Relaxed structures from a DFT study of the aqueous cleavage of the Si-C bond of Si(OH)3-CH2SiH3 (a cluster model of SiC or SiCO) by F⁻; 1 further explicit water

They can include metastable forms and fragments. Learned potentials proposed many of the starting structures.

The reactants' complex (1 C, 1 F, 10 H, 4 O and 2 Si atoms, charge -1, singlet), relaxed in B3LYP-D4 in a continuum of water:
18
pbc="F F F"
O 0.751 0.727 -2.008
Si 0.14 0.028 -0.626
O 1.424 -0.631 0.131
O -0.609 1.181 0.282
C -1.112 -1.278 -1.019
Si -1.807 -2.257 0.417
F 2.963 0.983 1.247
O 1.22 2.823 1.423
H 0.142 1.258 -2.544
H 2.087 0.003 0.585
H -0.015 1.863 0.696
H -0.661 -1.99 -1.732
H -1.957 -0.798 -1.545
H -2.828 -3.232 -0.052
H -0.738 -3.02 1.113
H -2.458 -1.366 1.413
H 1.487 3.556 0.848
H 1.971 2.15 1.369

The products' complex (1 C, 1 F, 10 H, 4 O and 2 Si atoms, charge -1, singlet), relaxed in B3LYP-D4 in a continuum of water:
18
pbc="F F F"
O -0.489 -0.954 -2.06
Si -1.381 0.414 -1.769
O -0.464 1.672 -2.327
O -1.973 0.524 -0.324
C 1.634 -0.763 0.983
Si 1.487 1.076 1.272
F -2.539 0.397 -2.923
O -2.059 -1.564 1.279
H -0.667 -1.707 -1.476
H 0.253 1.968 -1.745
H -2.004 -0.767 0.665
H 2.537 -0.991 0.393
H 0.759 -1.139 0.434
H 0.299 1.408 2.101
H 1.368 1.815 -0.015
H 2.691 1.602 1.971
H -1.154 -1.691 1.598
H 1.703 -1.3 1.943

An intermediate (1 C, 1 F, 10 H, 4 O and 2 Si atoms, charge -1, singlet), relaxed in B3LYP-D4 in a continuum of water:
18
pbc="F F F"
O -1.112 1.127 0.619
Si 0.612 0.776 0.741
O 0.627 1.229 2.375
O 0.954 1.963 -0.427
C 0.357 -1.02 0.23
Si 0.496 -1.3 -1.608
F 2.386 0.492 0.862
O -3.178 -0.316 -0.314
H -1.336 2.061 0.736
H 1.516 1.173 2.754
H 1.905 2.057 -0.576
H 1.108 -1.666 0.714
H -0.64 -1.371 0.541
H 0.259 -2.726 -1.97
H 1.85 -0.944 -2.113
H -0.49 -0.49 -2.371
H -2.398 0.199 0.028
H -2.915 -1.243 -0.22
